Relaxed structures: I4/mmm Pt2Si(101) on Fm-3m Au(100)

3 cells of Pt2Si(101) on 5 of Au(100), with [1-1-1] along [001]; the film is strained by +2.3% and −2.0% in the plane and +0.0% along its normal. The learned potential PET-MAD placed the film on the substrate, for up to three pairs of terminations. DFT then relaxed up to 6 Å on each side of the interface, with the rest of the substrate held and the rest of the film rigid, and the same atoms of each slab alone.

The strained slab of I4/mmm Pt2Si(101) alone (24 Pt and 12 Si atoms), relaxed in r2SCAN+rVV10:
36
Lattice="2.9074 2.9074 0 -8.722 5.8147 0 0 0 24" pbc="T T F"
Pt -1.336 1.465 6.532
Pt -2.305 5.341 6.532
Pt -6.182 6.311 6.532
Si -0.679 3.721 7.035
Si -4.556 4.69 7.035
Si -8.432 5.66 7.035
Pt 0.92 2.122 7.957
Pt -2.956 3.091 7.956
Pt -3.926 6.967 7.957
Pt -0.698 3.77 9.547
Pt -4.574 4.739 9.547
Pt -8.45 5.708 9.547
Si 0.931 2.158 10.371
Si -2.946 3.127 10.371
Si -3.915 7.004 10.371
Pt -1.314 1.515 11.181
Pt -2.283 5.392 11.181
Pt -6.16 6.361 11.181
Pt 1.057 2.206 12.823
Pt -2.819 3.175 12.823
Pt -3.788 7.052 12.823
Si -1.192 1.558 13.628
Si -2.161 5.435 13.628
Si -6.038 6.404 13.628
Pt -0.527 3.822 14.454
Pt -4.403 4.791 14.454
Pt -8.28 5.76 14.454
Pt -1.18 1.59 16.029
Pt -2.149 5.466 16.029
Pt -6.026 6.435 16.029
Si -0.553 3.87 16.995
Si -4.429 4.84 16.995
Si -8.306 5.809 16.995
Pt 1.072 2.246 17.463
Pt -2.804 3.216 17.463
Pt -3.773 7.092 17.463
